Relaxed point defects in Sr3Ba3Sc2Ir2O12 (R32)

Each is one defect in a periodic cell, named by the atoms that it adds and removes. Nearby atoms may have rearranged, and its site needn't be the most stable one. Unless it was free, the lattice is the bulk crystal's, which may come from another functional.

O in place of one Sc atom (Ba9Ir6O37Sc5Sr9, charge -3), loosely relaxed in r2SCAN:
66
Lattice="4.9782 -8.6225 0 -4.9782 -8.6225 0 0 0 -11.2559" pbc="T T T"
Sr -1.18 -8.658 -11.024
O 0.594 -12.954 -10.875
O -1.525 -11.311 -10.833
O 0.969 -10.291 -10.845
Ir 0.006 -5.738 -10.278
O -0.741 -15.576 -9.533
O 3.909 -10.11 -9.541
Ba -3.207 -6.225 -9.487
Sc 0.006 -11.543 -9.379
Ba 1.993 -8.323 -9.44
Ba 1.266 -2.751 -9.446
O -3.096 -8.85 -9.346
O -0.576 -7.244 -8.906
O 1.581 -5.526 -8.907
O -0.992 -4.491 -8.917
Ir -0.003 -0.012 -8.409
O 0.911 -12.791 -7.915
O -1.567 -11.689 -7.919
O 0.621 -10.081 -7.944
Sr -1.346 -14.348 -7.501
Sr 3.134 -11.246 -7.509
Sc -0.009 -5.742 -7.519
Sr -1.781 -8.932 -7.415
O 3.362 -8.425 -7.111
O -4.044 -7.357 -7.068
O 0.58 -1.484 -7.071
Ir -0.014 -11.505 -6.563
O -0.676 -4.281 -6.051
O -0.966 -7.04 -6.035
O 1.578 -5.908 -6.049
Ba 1.28 -8.62 -5.681
Sc 4.928 -8.624 -5.661
Ba 1.804 -14.059 -5.618
Ba 1.813 -3.19 -5.621
O -0.673 -12.954 -5.196
O 1.572 -11.326 -5.2
O -0.96 -10.198 -5.199
Ir -0.019 -5.74 -4.686
O 0.498 -15.755 -4.219
O -4.107 -9.897 -4.209
O 3.3 -8.841 -4.225
Sr -1.705 -8.304 -3.8
Sr 3.104 -5.997 -3.775
Sr -1.368 -2.908 -3.772
Sc -0.024 -11.502 -3.728
O 0.61 -7.182 -3.333
O -1.583 -5.604 -3.329
O 0.892 -4.465 -3.316
Ir 4.858 -8.617 -2.917
O 1.556 -11.74 -2.351
O -1.021 -12.747 -2.325
O -0.634 -9.998 -2.322
O -3.303 -8.386 -2
Sc -0.01 -5.737 -1.853
Ba 1.227 -14.453 -1.808
Ba -3.223 -11.032 -1.774
Ba 1.913 -8.938 -1.833
O 3.841 -7.137 -1.759
O -0.79 -1.669 -1.764
Ir -0.011 -11.503 -0.966
O -3.394 -8.51 -0.49
O 0.944 -6.987 -0.39
O -1.532 -5.892 -0.41
O 0.619 -4.305 -0.384
Sr 3.177 -5.535 -0.004
Sr -1.782 -3.088 -0.008

O in place of one Sc atom (Ba9Ir6O37Sc5Sr9, charge -5), loosely relaxed in r2SCAN:
66
Lattice="4.9782 -8.6225 0 -4.9782 -8.6225 0 0 0 -11.2559" pbc="T T T"
O 0.604 -12.981 -10.877
O 1.072 -10.331 -10.872
O -1.459 -11.401 -10.797
Ir 0.009 -5.798 -10.289
O -0.735 -15.519 -9.534
Ba 1.907 -8.297 -9.456
Sc 0.076 -11.501 -9.432
Ba -3.149 -6.081 -9.409
O 3.831 -10.004 -9.332
Ba 1.287 -2.78 -9.279
O -3.151 -8.657 -9.244
O 1.595 -5.529 -8.927
O -0.971 -4.487 -8.912
O -0.559 -7.223 -8.843
Ir -0.04 -17.15 -8.344
O 0.954 -12.727 -7.903
O -1.512 -11.653 -7.901
O 0.646 -10.046 -7.92
Sr -1.34 -14.323 -7.505
Sr 3.104 -11.215 -7.466
Sc 0.004 -5.723 -7.525
Sr -1.727 -8.894 -7.444
O 3.316 -8.319 -7.069
O -4.091 -7.212 -7.037
O 0.568 -1.378 -7.012
Ir 0.007 -11.467 -6.557
O -0.992 -7.011 -6.06
O 1.581 -5.878 -6.053
O -0.654 -4.247 -6.045
Ba 1.825 -14.006 -5.612
Ba 1.267 -8.583 -5.647
Sc 4.92 -8.523 -5.629
Ba 1.812 -3.142 -5.634
O -0.68 -12.929 -5.206
O 1.591 -11.27 -5.194
O -0.97 -10.179 -5.205
Ir -0.026 -5.74 -4.697
O 0.58 -15.656 -4.192
O -4.078 -9.814 -4.247
O 3.313 -8.683 -4.221
Sr -1.792 -8.292 -3.784
Sr 3.126 -6.003 -3.757
Sr -1.387 -2.941 -3.813
Sc -0.025 -11.487 -3.73
O 0.585 -7.196 -3.354
O 0.902 -4.52 -3.354
O -1.575 -5.571 -3.334
Ir 4.917 -8.539 -2.916
O 1.558 -11.73 -2.409
O -0.975 -12.775 -2.33
O -0.62 -10.025 -2.34
Ba -3.218 -11.127 -1.976
O -0.886 -1.589 -2.01
O -3.211 -8.323 -1.925
Ba 1.265 -14.424 -1.8
Ba 1.861 -8.929 -1.847
Sc -0.032 -5.819 -1.822
O 3.865 -7.116 -1.727
Ir 0.037 -11.525 -0.968
O 0.605 -4.424 -0.46
O 1.03 -6.982 -0.381
O -1.533 -6.159 -0.386
Sr -1.799 -14.118 0.001
Sr -1.986 -8.896 -0.001
Sr -1.265 -2.71 -0.006
O 0.933 -1.618 -0.001

O in place of one Sc atom (Ba9Ir6O37Sc5Sr9, charge -2, atomic moments summing to 0.9 μB), loosely relaxed in r2SCAN:
66
Lattice="4.9782 -8.6225 0 -4.9782 -8.6225 0 0 0 -11.2559" pbc="T T T"
Sr -1.199 -8.648 -11.088
O 0.572 -12.954 -10.866
O -1.539 -11.285 -10.827
O 0.97 -10.287 -10.843
Ir 0.001 -5.741 -10.289
O -0.742 -15.644 -9.527
O 3.934 -10.047 -9.528
Ba -3.195 -6.181 -9.483
Sc 0.002 -11.53 -9.38
Ba 1.923 -8.313 -9.436
Ba 1.268 -2.81 -9.419
O -3.189 -8.841 -9.312
O -0.608 -7.246 -8.924
O 1.583 -5.543 -8.918
O -0.989 -4.48 -8.933
Ir 0.007 -0.019 -8.439
O 0.909 -12.79 -7.917
O -1.567 -11.68 -7.916
O 0.634 -10.08 -7.933
Sr -1.342 -14.33 -7.5
Sr 3.118 -11.263 -7.503
Sc -0.014 -5.745 -7.524
Sr -1.751 -8.943 -7.417
O 3.432 -8.455 -7.133
O -4.076 -7.384 -7.082
O 0.586 -1.451 -7.078
Ir -0.01 -11.505 -6.558
O 1.584 -5.918 -6.065
O -0.672 -4.283 -6.064
O -0.963 -7.051 -6.048
Ba 1.298 -8.623 -5.674
Ba 1.811 -14.066 -5.631
Sc 4.951 -8.634 -5.591
Ba 1.816 -3.192 -5.617
O -0.673 -12.953 -5.194
O 1.577 -11.336 -5.198
O -0.95 -10.19 -5.202
Ir -0.016 -5.746 -4.7
O 0.532 -15.758 -4.207
O -4.088 -9.912 -4.193
O 3.315 -8.841 -4.225
Sr -1.712 -8.305 -3.792
Sr 3.103 -5.997 -3.76
Sr -1.362 -2.918 -3.761
Sc -0.025 -11.495 -3.725
O 0.61 -7.185 -3.347
O -1.576 -5.601 -3.341
O 0.898 -4.474 -3.33
Ir 4.873 -8.621 -2.91
O -1.024 -12.74 -2.318
O 1.553 -11.735 -2.338
O -0.638 -9.991 -2.308
O -3.301 -8.393 -1.95
Sc -0.005 -5.739 -1.868
Ba 1.223 -14.451 -1.818
Ba -3.228 -11.046 -1.793
Ba 1.912 -8.937 -1.848
O 3.855 -7.157 -1.757
O -0.782 -1.652 -1.749
Ir -0.018 -11.496 -0.958
O -3.439 -8.42 -0.458
O 0.932 -6.994 -0.396
O -1.532 -5.88 -0.419
O 0.624 -4.31 -0.385
Sr 3.2 -11.699 -0.023
Sr 3.185 -5.56 -0.031

O in place of one Sc atom (Ba9Ir6O37Sc5Sr9, charge -4, atomic moments summing to 0.9 μB), loosely relaxed in r2SCAN:
66
Lattice="4.9782 -8.6225 0 -4.9782 -8.6225 0 0 0 -11.2559" pbc="T T T"
Sr -1.786 -14.14 -11.253
Sr -1.276 -2.701 -11.25
O 0.593 -12.981 -10.877
O 1.093 -10.337 -10.863
O -1.46 -11.38 -10.799
Ir -0.002 -5.795 -10.296
O -0.737 -15.538 -9.524
Sc 0.076 -11.5 -9.428
Ba 1.882 -8.287 -9.448
Ba -3.155 -6.065 -9.422
O 3.868 -9.966 -9.331
O -3.213 -8.67 -9.26
Ba 1.301 -2.818 -9.285
O -0.593 -7.221 -8.861
O 1.585 -5.539 -8.93
O -0.973 -4.477 -8.922
Ir -0.036 -17.158 -8.347
O 0.955 -12.727 -7.9
O -1.511 -11.647 -7.898
O 0.649 -10.044 -7.918
Sr -1.348 -14.316 -7.503
Sr 3.103 -11.224 -7.469
Sr -1.729 -8.903 -7.452
Sc -0.007 -5.727 -7.527
O 3.34 -8.329 -7.072
O -4.102 -7.227 -7.041
O 0.58 -1.389 -7.021
Ir 0.012 -11.465 -6.553
O -0.994 -7.02 -6.063
O 1.574 -5.881 -6.058
O -0.664 -4.251 -6.049
Ba 1.816 -14.012 -5.605
Ba 1.277 -8.581 -5.649
Sc 4.935 -8.546 -5.632
Ba 1.818 -3.154 -5.633
O -0.674 -12.926 -5.199
O 1.6 -11.271 -5.191
O -0.963 -10.173 -5.202
Ir -0.031 -5.742 -4.701
O 0.572 -15.683 -4.185
O -4.072 -9.825 -4.238
O 3.338 -8.681 -4.215
Sr -1.783 -8.296 -3.782
Sr 3.12 -5.992 -3.759
Sr -1.379 -2.947 -3.805
Sc -0.015 -11.479 -3.729
O 0.587 -7.194 -3.356
O 0.892 -4.516 -3.358
O -1.579 -5.576 -3.336
Ir 4.924 -8.546 -2.91
O 1.575 -11.706 -2.395
O -0.964 -12.769 -2.328
O -0.622 -10.017 -2.331
Ba -3.185 -11.158 -1.976
O -0.837 -1.539 -1.992
O -3.266 -8.336 -1.927
Ba 1.269 -14.396 -1.803
Ba 1.847 -8.919 -1.838
Sc -0.033 -5.816 -1.827
O 3.877 -7.126 -1.738
Ir 0.042 -11.516 -0.961
O 0.604 -4.415 -0.459
O 1.019 -6.982 -0.382
O -1.541 -6.154 -0.396
Sr -1.995 -8.879 -0.009
O 0.923 -1.6 -0.005

O in place of one Ir atom (Ba9Ir5O37Sc6Sr9, charge -3), loosely relaxed in r2SCAN:
66
Lattice="4.9782 -8.6225 0 -4.9782 -8.6225 0 0 0 -11.2559" pbc="T T T"
Sc 0.142 -0.264 -11.239
O 0.78 -12.871 -10.809
O -1.533 -11.441 -10.809
O 0.866 -10.202 -10.806
O -0.429 -15.629 -10.668
Ir -0.007 -5.776 -10.218
O 3.963 -10.031 -10.009
O -3.228 -8.946 -10.003
O -0.82 -15.086 -9.358
Sc 0.036 -11.53 -9.343
Ba 2.086 -8.291 -9.3
Ba -3.201 -6.24 -9.287
Ba 1.223 -2.787 -9.257
O -0.602 -7.283 -8.881
O -1.022 -4.511 -8.875
O 1.529 -5.518 -8.805
O 0.93 -12.791 -7.855
O -1.538 -11.597 -7.873
O 0.742 -10.101 -7.885
Sr 3.161 -11.25 -7.483
Sr -1.813 -8.933 -7.504
Sc -0.034 -5.781 -7.431
Sr -1.404 -14.286 -7.313
O 3.342 -8.144 -6.964
O -3.695 -7.5 -6.971
O 0.4 -1.696 -6.99
Ir 0.029 -11.497 -6.517
O -0.906 -7.111 -5.982
O 1.556 -5.891 -5.952
O -0.712 -4.342 -5.976
Sc 0.002 -0.023 -5.94
Ba 1.321 -8.632 -5.569
Ba -3.145 -5.49 -5.553
Ba 1.817 -3.205 -5.574
O -0.65 -12.968 -5.156
O 1.619 -11.347 -5.155
O -0.938 -10.213 -5.157
Ir -0.026 -5.789 -4.611
O 0.551 -15.825 -4.172
O -3.935 -9.922 -4.152
O 3.434 -8.945 -4.175
Sr -1.906 -8.372 -3.774
Sr 3.198 -6.142 -3.776
Sr -1.293 -2.844 -3.768
Sc 0.02 -11.513 -3.719
O 0.686 -7.195 -3.258
O 0.852 -4.484 -3.26
O -1.592 -5.706 -3.242
Ir 0.009 -0.067 -2.879
O -0.927 -12.827 -2.298
O 1.626 -11.691 -2.296
O -0.648 -10.048 -2.301
Ba -3.116 -11.196 -1.852
Ba 1.225 -14.479 -1.751
Ba 1.908 -8.971 -1.792
Sc -0.017 -5.793 -1.814
O 3.914 -7.324 -1.718
O -3.319 -8.503 -1.538
O -0.601 -1.604 -1.538
Ir 0.028 -11.514 -0.921
O 0.98 -6.996 -0.328
O -1.538 -6.026 -0.345
O 0.582 -4.326 -0.342
Sr -1.251 -8.657 -0.016
Sr 3.029 -5.338 -0.03
Sr -1.826 -3.257 -0.024

O in place of one Ir atom (Ba9Ir5O37Sc6Sr9, charge -5), loosely relaxed in r2SCAN:
66
Lattice="4.9782 -8.6225 0 -4.9782 -8.6225 0 0 0 -11.2559" pbc="T T T"
Sr -1.28 -8.7 -11.233
O 0.916 -12.889 -11.016
O -1.517 -11.22 -10.956
Sc 0.109 -0.291 -10.987
O 0.955 -10.262 -10.894
O -0.7 -15.98 -10.185
Ir -0.036 -5.862 -10.241
O 4.033 -10.257 -9.87
O -3.203 -8.983 -9.86
Ba 1.978 -8.439 -9.362
Ba -3.417 -6.156 -9.372
O -1.008 -13.383 -9.293
Sc -0.065 -11.706 -9.335
Ba 1.418 -3.02 -9.293
O -0.761 -7.301 -8.929
O -0.981 -4.575 -8.89
O 1.46 -5.799 -8.785
O 0.713 -10.058 -7.855
O 1.205 -12.633 -7.806
O -1.576 -11.303 -7.754
Sr 3.277 -11.151 -7.595
Sr -2.058 -8.889 -7.581
Sc -0.091 -5.847 -7.453
Sr -1.365 -14.597 -7.431
O 3.308 -8.436 -7.024
O -4.01 -7.296 -7.034
O 0.597 -1.61 -6.982
Ir 0.058 -11.456 -6.528
O -0.985 -7.125 -5.984
O 1.568 -5.958 -5.985
O -0.661 -4.328 -6.005
Sc -0.023 -0.046 -5.908
Ba 1.838 -14.045 -5.58
Ba 1.272 -8.673 -5.598
Ba 1.87 -3.238 -5.595
O -0.627 -12.993 -5.189
O 1.651 -11.35 -5.144
O -0.964 -10.232 -5.138
Ir -0.018 -5.802 -4.641
O 0.611 -15.865 -4.179
O 3.456 -8.899 -4.195
O -3.967 -9.962 -4.101
Sr -1.913 -8.395 -3.768
Sr 3.195 -6.117 -3.806
Sr -1.268 -2.843 -3.791
Sc 0.024 -11.524 -3.749
O 0.652 -7.223 -3.29
O -1.563 -5.679 -3.271
O 0.895 -4.531 -3.284
Ir 0.005 -0.051 -2.833
O -0.933 -12.817 -2.364
O 1.665 -11.723 -2.362
O -0.661 -10.024 -2.338
Ba 1.262 -14.479 -1.845
Ba -3.131 -11.21 -1.822
Ba 1.917 -8.984 -1.838
Sc 0.007 -5.83 -1.817
O 3.902 -7.235 -1.746
O -0.64 -1.571 -1.489
O -3.369 -8.497 -1.447
Ir 0.062 -11.501 -0.998
O 0.907 -7.107 -0.365
O -1.549 -6.008 -0.398
O 0.664 -4.421 -0.352
Sr 3.178 -5.537 -0.043
Sr -1.793 -3.295 -0.041

Ba in place of one O atom (Ba10Ir6O35Sc6Sr9, charge +2), loosely relaxed in r2SCAN:
66
Lattice="4.9782 -8.6225 0 -4.9782 -8.6225 0 0 0 -11.2559" pbc="T T T"
Sc 4.762 -8.623 -11.225
O 0.566 -12.982 -10.966
O -1.531 -11.353 -10.848
O 1.08 -10.395 -10.834
Ir -0.069 -5.788 -10.293
Sr -0.762 -9.065 -10.116
O -3.362 -8.739 -10.136
O -0.673 -15.727 -9.782
O 4 -9.927 -9.779
Sc 0.043 -11.701 -9.39
Ba -3.144 -6.057 -9.395
Ba 1.283 -2.886 -9.417
Ba 1.994 -8.226 -9.33
O 1.558 -5.62 -8.965
O -0.938 -4.397 -8.962
O -0.732 -7.147 -8.784
Ir -4.922 -8.611 -8.488
O 0.459 -10.043 -8.078
O -1.574 -11.771 -7.984
O 0.941 -12.802 -7.918
Sr -1.335 -14.349 -7.474
Sr 3.176 -11.202 -7.506
Sc -0.018 -5.689 -7.476
Sr -1.982 -8.888 -7.335
O 3.496 -8.462 -7.178
O -4.044 -7.36 -7.096
O 0.656 -1.414 -7.116
Ir -0.039 -11.493 -6.635
O -0.987 -7.022 -6.063
O 1.588 -5.888 -6.062
O -0.698 -4.235 -6.037
Ba 1.288 -8.611 -5.77
Ba 1.812 -14.006 -5.631
Sc 4.926 -8.621 -5.555
Ba 1.803 -3.2 -5.627
O 1.552 -11.28 -5.27
O -0.993 -10.169 -5.345
O -0.666 -12.95 -5.244
Ir -0.029 -5.743 -4.699
O 3.32 -8.842 -4.338
O 0.635 -15.805 -4.143
O -3.992 -9.833 -4.124
Sr -1.828 -8.3 -4.145
Sc -0.05 -11.436 -3.847
Sr 3.113 -6.087 -3.808
Sr -1.369 -2.75 -3.812
O 0.629 -7.176 -3.38
O -1.576 -5.698 -3.32
O 0.881 -4.485 -3.343
Ir -4.79 -8.57 -2.657
O -1.019 -12.721 -2.39
O 1.547 -11.594 -2.418
O -0.728 -9.983 -2.422
Ba 1.159 -14.158 -2.042
Ba 1.823 -8.933 -1.956
Ba -3.203 -11.259 -1.888
Sc 0.001 -5.747 -1.898
O 4.018 -7.279 -1.417
O -0.643 -1.462 -1.419
Ba -2.106 -8.147 -1.179
Ir -0.024 -11.458 -1.007
O -1.625 -5.733 -0.454
O 0.682 -7.192 -0.374
O 0.705 -4.439 -0.387
Sr -1.829 -14.046 -0.007
Sr -1.816 -3.168 -0.018

Ba in place of one O atom (Ba10Ir6O35Sc6Sr9, charge +4), loosely relaxed in r2SCAN:
66
Lattice="4.9782 -8.6225 0 -4.9782 -8.6225 0 0 0 -11.2559" pbc="T T T"
Sr 3.131 -5.434 -11.215
Sr -1.844 -3.207 -11.224
Sc 4.594 -8.637 -11.079
O 0.604 -12.94 -10.962
O -1.532 -11.297 -10.827
O 1.075 -10.343 -10.819
Sr -0.746 -8.88 -10.522
Ir -0.053 -5.796 -10.307
O -3.47 -8.735 -10.248
O -0.753 -15.725 -9.711
O 3.92 -9.956 -9.701
Sc 0.039 -11.616 -9.372
Ba -3.166 -6.069 -9.399
Ba 1.285 -2.875 -9.409
Ba 1.903 -8.231 -9.186
O 1.553 -5.55 -8.994
O -0.974 -4.441 -8.998
O -0.689 -7.195 -8.857
Ir -4.927 -8.625 -8.474
O 0.543 -10.059 -7.988
O 0.932 -12.79 -7.91
O -1.549 -11.729 -7.946
Sr -1.325 -14.303 -7.493
Sr 3.148 -11.252 -7.519
Sc -0.018 -5.702 -7.506
Sr -1.836 -8.952 -7.447
O 0.734 -1.416 -7.152
O 3.55 -8.498 -7.095
O -3.973 -7.393 -7.126
Ir -0.005 -11.494 -6.592
O -0.91 -7.051 -6.116
O 1.606 -5.906 -6.081
O -0.677 -4.265 -6.052
Ba 1.828 -14.035 -5.676
Ba 1.375 -8.614 -5.691
Sc -4.891 -8.635 -5.649
Ba 1.825 -3.201 -5.65
O -0.949 -10.15 -5.309
O -0.626 -12.939 -5.178
O 1.584 -11.279 -5.219
Ir -0.002 -5.765 -4.723
O 3.482 -8.667 -4.17
Sr -1.684 -8.248 -4.19
O 0.715 -15.879 -4.138
O -4.169 -9.96 -4.144
Sc -0.062 -11.388 -3.82
Sr 3.096 -5.992 -3.814
Sr -1.343 -2.909 -3.819
O 0.641 -7.209 -3.402
O -1.561 -5.669 -3.33
O 0.902 -4.545 -3.345
Ir 4.919 -8.656 -2.802
O -1.032 -12.666 -2.367
O 1.537 -11.528 -2.397
O -0.828 -9.869 -2.264
Ba 1.137 -14.023 -2.097
Ba -3.218 -11.348 -1.898
Ba 1.786 -8.922 -1.904
Sc 0.002 -5.821 -1.896
Ba -2.593 -8.13 -1.356
O 4.15 -7.291 -1.398
O -0.637 -1.432 -1.383
Ir -0.035 -11.418 -0.973
O -1.606 -6.065 -0.425
O 0.581 -4.405 -0.423
O 0.88 -7.106 -0.339

Ba in place of one O atom (Ba10Ir6O35Sc6Sr9, charge -2), loosely relaxed in r2SCAN:
66
Lattice="4.9782 -8.6225 0 -4.9782 -8.6225 0 0 0 -11.2559" pbc="T T T"
O 0.593 -12.973 -10.958
O -1.51 -11.364 -10.86
O 1.094 -10.394 -10.863
Ir 0.009 -5.72 -10.274
Sr -0.751 -8.993 -10.17
O 4.054 -9.943 -9.788
O -0.664 -15.712 -9.748
O -3.126 -8.764 -9.594
Ba -3.124 -6.113 -9.456
Ba 1.308 -2.805 -9.466
Sc 0.048 -11.686 -9.414
Ba 2.045 -8.236 -9.385
O -0.934 -4.37 -8.954
O 1.622 -5.558 -8.949
O -0.6 -7.121 -8.773
Ir -4.937 -8.609 -8.442
O 0.493 -10.049 -8.094
O -1.567 -11.788 -7.987
O 0.952 -12.795 -7.934
Sr -1.317 -14.363 -7.502
Sr 3.179 -11.183 -7.524
Sc 0 -5.654 -7.48
Sr -2.007 -8.839 -7.311
O 3.404 -8.437 -7.169
O -4.08 -7.343 -7.067
O 0.628 -1.426 -7.079
Ir -0.04 -11.496 -6.648
O 1.608 -5.891 -6.079
O -1.004 -6.992 -6.042
O -0.698 -4.193 -6.037
Ba 1.236 -8.612 -5.796
Ba 1.804 -14.015 -5.617
Sc 4.885 -8.633 -5.576
Ba 1.82 -3.191 -5.62
O -0.696 -12.98 -5.3
O 1.563 -11.292 -5.292
O -0.996 -10.179 -5.33
Ir -0.01 -5.706 -4.716
O 3.244 -8.934 -4.411
O 0.559 -15.794 -4.202
O -4.039 -9.862 -4.169
Sr -1.745 -8.269 -3.934
Sc -0.023 -11.526 -3.835
Sr 3.102 -6.089 -3.79
Sr -1.383 -2.785 -3.782
O 0.675 -7.163 -3.446
O -1.56 -5.564 -3.376
O 0.908 -4.505 -3.333
Ir -4.945 -8.595 -2.778
O -0.712 -10.101 -2.514
O -1.022 -12.791 -2.359
O 1.569 -11.649 -2.396
Ba 1.169 -14.303 -1.993
Ba 1.722 -8.944 -1.951
Ba -3.218 -11.199 -1.928
Sc -0.056 -5.84 -1.858
O 3.882 -7.274 -1.556
O -0.777 -1.48 -1.528
Ir -0.008 -11.495 -1.022
Ba -2.438 -8.266 -0.981
O -1.579 -5.729 -0.395
O 0.657 -4.357 -0.407
O 1.001 -6.991 -0.324
Sc 4.755 -8.59 -0.081
Sr 3.143 -5.446 -0.052
Sr -1.785 -3.164 -0.053

Ba in place of one O atom (Ba10Ir6O35Sc6Sr9, charge -4), loosely relaxed in r2SCAN:
66
Lattice="4.9782 -8.6225 0 -4.9782 -8.6225 0 0 0 -11.2559" pbc="T T T"
Sr -1.832 -14.069 -11.236
Sr 3.126 -11.79 -11.201
Sr -1.256 -8.636 -11.122
O 0.616 -12.958 -10.834
O -1.561 -11.335 -10.823
O 0.95 -10.289 -10.828
Ir 0.014 -5.725 -10.303
O -0.667 -15.752 -9.845
O 4.025 -9.971 -9.787
O -3.339 -8.811 -9.725
Sc -0.022 -11.52 -9.354
Ba 1.831 -8.305 -9.406
Ba -3.148 -6.082 -9.403
Ba 1.289 -2.853 -9.371
O -0.697 -7.211 -8.991
O 1.649 -5.551 -8.974
O -0.973 -4.415 -8.993
Ir 4.93 -8.605 -8.488
O 0.877 -12.814 -7.927
O -1.607 -11.651 -7.909
O 0.667 -10.145 -7.941
Sr 3.101 -11.235 -7.621
Sr -1.901 -8.943 -7.529
Sc 0.015 -5.705 -7.544
Sr -1.355 -14.459 -7.42
O 3.282 -8.499 -7.266
O -4.139 -7.193 -7.243
O 0.629 -1.409 -7.153
Ir -0.027 -11.549 -6.558
O -1.022 -6.879 -6.133
O 1.587 -5.76 -6.056
O -0.644 -4.247 -6.148
Ba 0.916 -8.416 -5.881
Ba -3.177 -11.727 -5.596
Sc -4.388 -8.42 -5.612
Ba -3.129 -5.425 -5.618
O -0.707 -12.968 -5.201
O 1.588 -11.528 -5.24
O -0.979 -10.225 -5.202
Ba 3.293 -9.685 -4.931
Ir 0.001 -5.686 -4.716
O 0.615 -15.714 -4.011
O -4.124 -9.918 -4.001
Sc 0.068 -11.396 -3.762
Sr 3.154 -5.998 -3.765
Sr -1.794 -8.323 -3.666
O 0.677 -7.1 -3.359
O -1.566 -5.7 -3.329
O 0.985 -4.492 -3.295
Sr -1.184 -3.304 -3.264
Ir 4.831 -8.587 -2.755
O -0.96 -12.785 -2.303
O 1.619 -11.704 -2.243
O -0.681 -10.013 -2.231
Ba 1.826 -8.932 -1.859
Ba 1.282 -14.415 -1.825
Ba -3.105 -11.101 -1.812
Sc 0.014 -5.768 -1.841
O 3.987 -7.263 -1.375
O -0.682 -1.481 -1.367
O -3.175 -8.381 -1.15
Ir -0.007 -11.525 -0.93
O 0.924 -6.997 -0.384
O -1.543 -5.882 -0.376
O 0.721 -4.313 -0.381
Sc -4.925 -8.606 -0.013

Ba in place of one O atom (Ba10Ir6O35Sc6Sr9, charge +3, atomic moments summing to 0.8 μB), loosely relaxed in r2SCAN:
66
Lattice="4.9782 -8.6225 0 -4.9782 -8.6225 0 0 0 -11.2559" pbc="T T T"
Sr -1.823 -14.031 -11.238
Sc 4.704 -8.632 -11.195
O 0.562 -12.976 -10.967
O -1.538 -11.36 -10.838
O 1.072 -10.394 -10.82
Ir -0.095 -5.801 -10.301
Sr -0.785 -9.066 -10.15
O -3.401 -8.729 -10.206
O -0.703 -15.737 -9.77
O 3.977 -9.926 -9.769
Sc 0.047 -11.689 -9.377
Ba -3.155 -6.055 -9.393
Ba 1.281 -2.898 -9.409
Ba 1.959 -8.227 -9.289
O 1.545 -5.628 -8.981
O -0.932 -4.397 -8.973
O -0.755 -7.152 -8.798
Ir -4.922 -8.619 -8.493
O 0.46 -10.027 -8.056
O -1.557 -11.775 -7.969
O 0.959 -12.788 -7.913
Sr -1.335 -14.337 -7.476
Sr 3.176 -11.224 -7.514
Sc -0.014 -5.698 -7.489
Sr -1.921 -8.906 -7.349
O 3.516 -8.497 -7.145
O -4.02 -7.371 -7.11
O 0.701 -1.409 -7.134
Ir -0.018 -11.485 -6.623
O -0.942 -7.044 -6.072
O 1.6 -5.898 -6.065
O -0.683 -4.247 -6.045
Ba 1.83 -14.004 -5.653
Ba 1.341 -8.607 -5.711
Sc -4.958 -8.616 -5.611
Ba 1.819 -3.209 -5.643
O 1.577 -11.26 -5.252
O -0.969 -10.16 -5.336
O -0.636 -12.942 -5.228
Ir -0.017 -5.75 -4.708
O 0.665 -15.813 -4.171
O -4.024 -9.859 -4.151
O 3.44 -8.764 -4.188
Sr -1.789 -8.293 -4.177
Sc -0.05 -11.42 -3.838
Sr 3.106 -6.037 -3.807
Sr -1.352 -2.821 -3.798
O 0.636 -7.18 -3.379
O -1.572 -5.691 -3.328
O 0.878 -4.484 -3.349
Ir -4.901 -8.589 -2.753
O -1.032 -12.705 -2.381
O 1.538 -11.58 -2.409
O -0.76 -9.961 -2.396
Ba 1.146 -14.113 -2.07
Ba -3.209 -11.28 -1.885
Ba 1.787 -8.937 -1.913
Sc -0.004 -5.748 -1.905
O 4.035 -7.28 -1.422
O -0.655 -1.452 -1.429
Ba -2.136 -8.09 -1.198
Ir -0.036 -11.451 -0.995
O -1.649 -5.728 -0.465
O 0.559 -7.255 -0.378
O 0.706 -4.463 -0.397
Sr -1.832 -3.179 -0.008

Ba in place of one O atom (Ba10Ir6O35Sc6Sr9, charge +1, atomic moments summing to 0.6 μB), loosely relaxed in r2SCAN:
66
Lattice="4.9782 -8.6225 0 -4.9782 -8.6225 0 0 0 -11.2559" pbc="T T T"
O 0.579 -12.974 -10.973
O -1.526 -11.39 -10.84
O 1.083 -10.403 -10.841
Ir -0.045 -5.761 -10.294
Sr -0.782 -9.118 -10.101
O -3.315 -8.828 -10.005
O -0.696 -15.725 -9.767
O 4.018 -9.908 -9.793
Ba -3.154 -6.094 -9.457
Sc 0.052 -11.724 -9.39
Ba 1.991 -8.237 -9.362
Ba 1.28 -2.884 -9.414
O -0.938 -4.393 -8.956
O 1.564 -5.625 -8.948
O -0.719 -7.152 -8.801
Ir -4.937 -8.614 -8.48
O 0.473 -10.061 -8.078
O -1.568 -11.786 -7.985
O 0.951 -12.819 -7.919
Sr -1.337 -14.368 -7.478
Sr 3.174 -11.201 -7.513
Sc -0.027 -5.696 -7.482
Sr -2.003 -8.865 -7.329
O 3.466 -8.449 -7.177
O -4.053 -7.359 -7.091
O 0.644 -1.421 -7.111
Ir -0.037 -11.505 -6.636
O 1.585 -5.89 -6.067
O -0.991 -7.027 -6.046
O -0.702 -4.234 -6.041
Ba 1.272 -8.613 -5.773
Ba 1.813 -14.017 -5.627
Sc 4.911 -8.628 -5.567
Ba 1.805 -3.203 -5.63
O -0.673 -12.961 -5.251
O 1.553 -11.288 -5.27
O -0.996 -10.177 -5.347
Ir -0.026 -5.735 -4.701
O 3.299 -8.866 -4.352
O 0.614 -15.81 -4.177
O -3.997 -9.843 -4.147
Sr -1.834 -8.324 -4.075
Sc -0.049 -11.453 -3.835
Sr 3.113 -6.096 -3.812
Sr -1.37 -2.755 -3.799
O 0.649 -7.16 -3.384
O 0.886 -4.461 -3.35
O -1.564 -5.687 -3.317
Ir -4.834 -8.581 -2.704
O -1.028 -12.732 -2.385
O 1.55 -11.595 -2.408
O -0.741 -10.002 -2.441
Ba 1.139 -14.215 -2.029
Ba -3.194 -11.209 -1.885
Ba 1.804 -8.935 -1.948
Sc 0.023 -5.72 -1.904
O 3.957 -7.285 -1.473
O -0.643 -1.445 -1.422
Ba -2.147 -8.038 -1.057
Ir -0.025 -11.465 -1.011
O -1.573 -5.641 -0.474
O 0.719 -7.147 -0.378
O 0.746 -4.417 -0.384
Sr -1.819 -14.053 -0.02
Sc 4.829 -8.542 -0.006
Sr -1.802 -3.133 -0.03
